Relaxed structures from a DFT study of interstitial O near the interface of amorphous Al2O3 on amorphous InGaZnO4

They can include metastable forms and reference structures, such as a clean host or a free molecule. Learned potentials proposed many of the starting structures, and made any amorphous part.

A periodic cell (Al104Ga40In40O317Zn40), relaxed in HSE06:
541
Lattice="11 11 0 -11 11 0 0 0 25.6374" pbc="T T T"
O -3.423 9.464 0.212
O 7.585 9.46 0.225
O 0.27 9.907 0.218
O 0.266 20.904 0.239
Ga -2.696 3.748 0.306
Ga -2.689 14.768 0.292
In 2.589 3.954 0.488
In 2.59 14.947 0.476
O 5.702 7.194 0.637
Zn -4.082 11.232 0.634
Zn 6.909 11.222 0.641
O -5.298 7.192 0.651
Zn -7.453 11.543 0.665
Zn 3.549 11.544 0.663
In -1.588 9.076 1.029
O -2.016 5.316 1.089
In -0.045 6.13 1.141
In -7.425 7.508 1.068
In 3.582 7.521 1.06
O 1.393 7.709 1.106
Ga -5.309 16.313 1.068
O -2.023 16.345 1.071
Ga 5.689 16.304 1.065
In -0.046 17.131 1.145
O 1.388 18.705 1.116
In -1.588 20.066 1.06
O -5.166 14.235 1.161
O 5.846 14.21 1.169
O 3.838 5.401 1.286
O 3.838 16.389 1.277
O -1.921 2.667 1.607
Zn -0.012 2.877 1.613
O -7.65 9.803 1.575
O 3.349 9.803 1.571
O -7.945 13.208 1.626
O 3.059 13.209 1.627
O -1.897 13.7 1.589
Zn 0.011 13.885 1.606
O 0.395 0.95 1.731
O 0.403 11.956 1.715
Zn -9.527 9.635 1.824
Zn 1.47 9.648 1.806
O 0.92 4.462 2.176
O 0.92 15.479 2.187
O -5.179 11.296 2.304
O 5.818 11.274 2.313
O -1.331 7.533 2.495
O 8.825 10.543 2.506
O -2.172 10.573 2.452
O -1.327 18.53 2.541
Ga -5.171 13.117 2.554
Ga 5.827 13.092 2.563
O -4.627 5.543 2.855
Zn -2.553 5.798 2.943
O -4.615 16.576 2.861
Zn -2.556 16.808 2.927
O -6.722 7.69 3.076
O 4.304 7.7 3.072
Ga -0.614 11.293 3.079
Ga 10.391 11.276 3.098
In -6.701 9.869 3.449
Ga -8.146 13.012 3.424
Ga 2.852 13.009 3.424
Zn -2.142 2.832 3.514
O 0.422 9.721 3.473
In 4.279 9.873 3.455
Zn -2.125 13.872 3.497
O 0.438 20.714 3.502
O 1.08 6.702 3.688
O 1.098 17.725 3.735
O 7.17 13.029 3.824
O -3.805 13.064 3.777
Ga -0.231 7.968 3.914
O 4.61 13.642 3.874
O -6.394 13.673 3.859
Ga 1.352 4.858 3.954
Zn -6 15.683 3.973
Zn 4.994 15.651 3.973
Ga 1.373 15.875 3.96
Ga -0.231 18.971 3.971
In -3.604 10.914 4.076
In 7.4 10.892 4.146
O -8.069 11.335 4.107
O 2.902 11.332 4.108
O -1.687 4.519 4.256
Zn 2.893 7.108 4.262
In -4.985 7.308 4.266
In 6.018 7.334 4.308
O -4.926 9.358 4.334
O -1.7 15.564 4.256
Zn 2.911 18.115 4.329
O 1.651 2.99 4.367
O 6.03 9.389 4.412
O 1.664 14.002 4.366
O -0.877 1.435 4.497
O -0.866 12.464 4.471
O 3.21 5.172 4.559
O 3.221 16.166 4.569
O -3.09 6.871 4.946
Zn -9.341 10.16 5.029
Zn 1.61 10.168 5.027
O -3.105 17.919 5.037
O 2.971 8.821 5.125
O -7.963 8.834 5.178
O -2.237 10.104 5.47
O 8.765 10.053 5.522
Ga -5.337 13.411 5.492
Ga 5.688 13.369 5.508
O -4.845 15.199 5.534
O 6.155 15.177 5.537
Zn 0.124 2.939 5.673
O -0.367 8.103 5.705
Zn 0.111 13.959 5.651
O -4.527 11.84 5.822
O -0.328 19.127 5.773
O 0.843 4.894 5.869
In -2.751 4.993 5.936
O 0.854 15.893 5.872
In -2.755 16.017 5.949
O 6.576 11.855 5.952
O -5.942 6.805 6.109
O 5.039 6.84 6.132
In 2.767 4.031 6.357
In 2.765 14.984 6.353
In -2.335 8.237 6.497
In -1.224 11.549 6.498
In 9.79 11.511 6.511
O -6.911 13.304 6.563
O 4.115 13.275 6.574
In -2.323 19.229 6.611
Zn 0.272 6.534 6.697
O -10.132 10.725 6.727
O 0.809 10.717 6.721
Zn 0.308 17.524 6.716
In 3.841 8.292 6.944
In -7.04 8.291 6.98
O -1.293 13.615 7.015
O -1.244 2.554 7.057
Zn -8.279 11.91 7.134
Zn 2.704 11.905 7.121
O 1.501 2.521 7.205
O 1.453 13.494 7.178
O -1.618 6.295 7.326
O -6.818 10.393 7.348
O 4.13 10.381 7.317
Zn 5.615 16.292 7.321
Zn -5.379 16.404 7.396
O -1.573 17.312 7.362
O 1.714 7.681 7.601
O -4.037 8.789 7.585
In -4.619 10.842 7.569
O 1.803 18.667 7.621
In 6.343 10.803 7.685
O -3.528 4.39 7.764
O 7.049 8.806 7.827
O -3.565 15.495 7.782
Ga 0.77 9.282 7.91
Ga 0.834 20.261 7.876
O 3.96 4.493 7.995
O 3.956 15.449 7.98
O -2.622 11.46 8.098
O 8.433 11.393 8.167
In 8.082 13.524 8.504
In -2.919 13.605 8.493
Ga -6.613 13.725 8.502
O -0.931 8.985 8.573
O 6.061 12.87 8.648
O -4.932 12.982 8.552
Ga 4.377 13.679 8.551
O -0.851 20.023 8.616
In 0.26 2.967 8.832
In 0.218 13.957 8.818
Zn -2.354 5.446 8.981
O 4.158 8.328 9.044
Zn -2.399 16.532 9.005
O -6.616 8.405 9.108
O 3.268 12.152 9.125
O -5.112 6.008 9.2
Ga -7.113 10.207 9.233
Ga 3.834 10.226 9.215
O -7.622 12.117 9.169
O 5.873 6.11 9.291
O -9.009 9.707 9.332
O 1.917 9.754 9.345
In -4.518 7.954 9.448
O -0.007 1.03 9.542
O -1.538 3.744 9.638
Zn 2.235 7.577 9.574
O -0.221 12.041 9.576
O -1.537 14.83 9.616
Zn 2.207 18.592 9.6
In 6.261 8.136 9.651
O 5.66 10.38 9.801
O -5.144 10.699 9.769
O 1.686 3.863 10.021
In -1.936 10.904 10.035
In 9.353 10.934 10.01
O 1.638 14.864 10.004
Ga -1.007 7.91 10.125
Zn 1.502 11.467 10.137
Ga -1.027 18.903 10.136
O -2.645 6.987 10.193
Zn -9.331 11.425 10.187
O -2.688 18.061 10.22
O -4.044 9.883 10.261
Ga 4.686 5.277 10.396
O 0.475 6.897 10.378
O -6.456 14.388 10.372
O 4.489 14.406 10.354
Ga 4.672 16.268 10.351
O 0.462 17.909 10.4
Zn 6.114 12.242 10.555
O 8.072 12.508 10.595
Zn -4.971 12.642 10.602
O -3.008 12.672 10.563
O 3.217 17.446 10.735
O 3.197 6.407 10.776
Ga 2.868 2.986 11.197
Ga 2.839 13.979 11.164
O -1.227 9.368 11.287
O -1.26 20.369 11.298
In 1.199 5.309 11.603
In 1.19 16.307 11.597
O -8.843 12.395 11.723
O 2.105 12.388 11.681
In -1.794 13.876 11.719
In -1.828 2.852 11.754
O -7.628 9.416 11.82
O 3.367 9.354 11.854
O -5.569 5.915 11.98
O 5.426 5.922 12.042
Zn -3.487 6.291 12.006
Ga -6.783 7.525 11.986
Ga 4.204 7.509 11.992
O 5.875 8.474 11.959
Zn -3.465 17.27 11.971
O -5.2 8.472 12.198
O 5.238 12.211 12.243
O -0.068 3.698 12.263
O -5.767 12.23 12.293
O -0.057 14.705 12.274
O -2.896 4.531 12.407
Zn 4.981 10.323 12.407
O -2.903 15.518 12.407
O 2.86 4.242 12.5
Zn -5.956 10.328 12.481
O 2.853 15.246 12.471
O -0.882 1.09 12.79
O -0.909 12.11 12.801
Ga 0.936 1.27 13.081
Ga -1.221 8.929 13.088
Ga 0.917 12.266 13.069
Ga -1.215 19.931 13.102
O -2.716 7.758 13.225
O -2.715 18.758 13.206
Ga -8.708 9.138 13.321
Ga 2.271 9.116 13.343
O 0.534 8.275 13.425
Zn 4.352 15.885 13.42
O 0.538 19.292 13.41
Zn 4.344 4.889 13.464
O 3.256 7.356 13.529
O 3.218 18.372 13.504
O 0.631 16.611 13.646
O 0.623 5.606 13.65
Ga 5.931 13.031 13.696
Ga 6.674 8.433 13.768
Ga -5.071 13.026 13.759
O -3.227 13.19 13.836
O 7.784 13.187 13.78
Ga -4.314 8.457 13.851
O -9.476 10.755 13.938
O 1.518 10.753 13.93
O -5.136 14.839 14.048
O 5.866 14.832 14.016
Al 0.052 4.004 14.052
Al -3.26 4.064 14.067
O 6.236 10.183 14.076
Al 0.066 15.008 14.065
Al -3.251 15.055 14.074
O -4.701 10.229 14.157
O 1.014 2.551 14.342
O 1.019 13.542 14.336
O -1.518 9.933 14.582
O 9.478 9.936 14.589
Al 0.67 17.994 14.633
Al 0.648 6.981 14.652
O -1.564 3.837 14.844
In -1.71 12.059 14.803
In 9.295 12.064 14.793
O -1.553 14.847 14.849
O -3.55 5.583 15.051
O -7.88 9.243 15.111
O 3.099 9.233 15.118
O -3.534 16.578 15.052
O 5.745 7.605 15.23
Al -7.364 7.516 15.326
Al 3.635 7.51 15.341
O -5.267 7.612 15.285
O 4.123 16.705 15.329
O 4.123 5.703 15.363
O -5.676 12.459 15.445
O 5.316 12.451 15.381
O -0.805 7.233 15.598
O -0.793 18.237 15.576
Al -9.049 10.437 15.676
Al 1.936 10.44 15.671
Al -4.796 10.949 15.749
Al 6.178 10.929 15.677
Al -5.184 5.706 15.848
O 1.967 6.779 15.76
O 3.077 14.412 15.849
Al -5.173 16.69 15.837
O 1.974 17.786 15.758
O 3.071 3.412 15.86
Al -1.177 8.972 16.036
Al -2.345 17.486 16.045
Al -1.164 19.966 16.037
Al 1.401 2.532 16.095
O 0.664 4.273 16.124
Al 2.444 5.056 16.105
Al -2.364 6.489 16.056
Al 1.408 13.532 16.089
O 0.675 15.275 16.107
Al 2.451 16.059 16.093
O 7.817 11.318 16.222
O -3.146 11.312 16.274
O -8.767 12.006 16.327
O 2.239 12.004 16.321
O -0.482 1.882 16.444
O -2.814 8.243 16.373
O 8.203 8.238 16.372
O 0.45 9.666 16.387
Al 4.598 13.765 16.422
O 0.46 20.661 16.384
O -0.471 12.886 16.454
Al -6.409 13.777 16.453
Al -1.178 3.583 16.665
Al -1.17 14.586 16.666
O 5.534 9.746 16.801
O -5.465 9.755 16.843
O -5.255 15.112 16.802
O 5.74 15.111 16.784
Al 6.522 8.215 16.936
Al -4.49 8.215 16.962
O -2.072 5.149 17.202
O 8.069 13.817 17.242
O -2.061 16.158 17.206
O -7.048 7.666 17.305
O 3.954 7.668 17.297
O -2.917 13.826 17.251
O -4.344 6.384 17.39
O -4.347 17.391 17.375
Al -3.72 4.334 17.626
Al -3.711 15.341 17.627
O -8.283 10.165 17.7
O 2.72 10.163 17.698
Al 4.185 9.313 17.845
Al -3.088 12.178 17.806
Al 7.897 12.16 17.774
O 2.519 5.22 17.873
Al -6.824 9.309 17.859
O 4.296 12.934 17.934
O 2.522 16.22 17.864
O -6.723 12.949 17.961
O 1.524 2.583 18.075
Al 0.971 9.585 18.098
O 1.539 13.585 18.071
Al 0.972 20.584 18.098
Al -8.379 12.059 18.16
Al 2.632 12.057 18.151
Al 2.728 6.885 18.34
Al 2.728 17.882 18.343
O -0.69 3.516 18.503
O -0.674 14.523 18.502
Al 1.141 4.314 18.633
O 1.369 7.951 18.575
O -0.809 9.101 18.597
O 6.487 11.54 18.648
Al 1.151 15.315 18.635
O 1.372 18.953 18.582
O -0.806 20.098 18.591
Al -0.117 1.8 18.663
O -4.261 8.491 18.738
O 6.74 8.498 18.717
O -4.513 11.557 18.659
Al -0.105 12.803 18.658
O -10.136 11.212 18.842
O 0.869 11.213 18.84
O -1.667 11.836 18.782
O 9.323 11.821 18.754
O 0.111 5.753 18.901
O 0.12 16.756 18.909
Al -1.546 5.05 19.218
Al -3.794 6.78 19.164
Al -1.54 16.055 19.218
Al -3.793 17.787 19.152
O -3.536 4.742 19.34
O -2.059 6.832 19.344
Al -0.311 7.443 19.29
O -3.531 15.749 19.339
O -2.058 17.837 19.345
Al -0.308 18.445 19.294
Al -5.89 12.516 19.487
Al 5.118 12.511 19.473
O -6.454 9.352 19.639
O 4.55 9.351 19.628
Al -1.519 10.317 19.669
Al 9.481 10.315 19.662
Al -4.624 9.975 19.797
Al 6.38 9.971 19.789
O 3.463 6.746 19.947
O -7.674 11.883 19.902
O 3.341 11.886 19.887
O 3.469 17.744 19.949
O 1.871 4.252 20.344
O 1.884 15.252 20.342
O -5.045 6.39 20.369
O 5.952 6.392 20.354
O 0.446 1.921 20.458
O -3.012 10.186 20.511
O 7.991 10.18 20.505
O 0.457 12.924 20.457
O -5.016 13.809 20.462
O 5.985 13.804 20.458
Al -6.15 7.77 20.742
Al 4.848 7.769 20.735
Al -10.028 11.205 20.727
Al 0.97 11.206 20.727
Al -4.846 15.629 20.789
Al 6.156 15.624 20.794
O -1.229 4.705 20.946
O -8.944 9.757 20.859
O 2.059 9.762 20.853
Al 3.752 10.468 20.942
O -5.437 11.36 20.887
O 5.57 11.355 20.879
O -1.228 15.707 20.948
O 0.104 7.476 21.014
Al -7.254 10.465 20.952
O 0.101 18.479 21.02
Al 2.949 5.48 21.053
O -0.563 10.387 21.098
Al 2.955 16.481 21.057
O -0.564 21.389 21.095
Al 1.302 3.008 21.475
O -4.802 8.793 21.46
O 6.201 8.788 21.45
Al 1.312 14.01 21.473
O 4.373 4.577 21.636
O 4.378 15.575 21.642
Al 0.059 5.78 21.809
Al 1.661 8.174 21.77
Al -4.404 12.668 21.818
Al 6.602 12.662 21.812
Al 0.061 16.781 21.811
Al 1.659 19.174 21.777
O -7.384 8.251 22.007
O 3.617 8.254 22
Al -3.41 9.625 22.135
Al 7.592 9.619 22.128
O 1.828 6.286 22.151
O -2.74 13.349 22.249
O 8.264 13.345 22.247
O 1.831 17.288 22.151
O -3.813 4.851 22.31
O -3.813 15.86 22.303
Al -2.127 4.2 22.393
Al -2.131 15.202 22.389
O -10.003 11.473 22.538
O 0.998 11.472 22.54
O -8.311 13.46 22.503
O 2.696 13.455 22.499
O 0.442 3.983 22.636
O 0.455 14.989 22.632
O 3.864 10.934 22.749
O -7.141 10.936 22.757
Al -0.393 10.243 22.876
Al -6.857 14.371 22.911
Al 4.15 14.362 22.909
Al -0.395 21.244 22.875
O -1.945 9.078 22.988
O 9.057 9.076 22.984
O -4.011 11.111 23.006
O 6.994 11.106 22.999
O -1.215 5.937 23.084
O -5.393 13.401 23.125
O 5.612 13.388 23.123
O -1.209 16.938 23.09
O 0.765 8.859 23.27
Al -8.536 11.857 23.307
Al 2.469 11.853 23.302
O 0.761 19.859 23.279
O -5.962 6.457 23.612
O 5.038 6.458 23.598
Al -6.853 7.918 23.633
Al 4.153 7.923 23.625
Al -4.419 5.759 23.713
Al -5.653 10.838 23.722
Al 5.352 10.84 23.715
Al -4.417 16.765 23.707
Al -1.718 7.462 23.751
Al -1.713 18.464 23.755
Al -2.301 12.728 23.864
Al 8.701 12.722 23.863
O -1.687 3.541 24.2
O -3.414 7.161 24.189
O -5.637 9.134 24.243
O 5.372 9.136 24.236
O -1.011 11.532 24.179
O 9.989 11.525 24.181
O -1.682 14.544 24.193
O -3.412 18.166 24.182
Al 0.1 3.919 24.325
Al 0.105 14.928 24.318
O -6.938 14.484 24.676
O 4.069 14.473 24.674
O 2.837 8.054 24.756
O 2.831 19.048 24.764
Al 1.048 8.392 25
O -8.862 11.526 24.963
O 2.146 11.529 24.958
Al 5.719 13.64 25.016
Al -5.285 13.652 25.014
Al 1.043 19.394 25.01
O -4.304 4.612 25.106
O -4.299 15.62 25.098
O 1.002 5.118 25.218
O -0.728 7.658 25.213
Al -4.446 8.215 25.186
Al 6.562 8.22 25.182
O -5.808 11.817 25.209
O 5.195 11.808 25.208
O -3.498 12.963 25.172
O 7.503 12.953 25.171
O 1.002 16.123 25.221
O -0.733 18.662 25.225
O 0.565 2.556 25.33
O 0.583 13.565 25.318
Al 0.432 0.732 25.496
Al 0.438 11.739 25.484
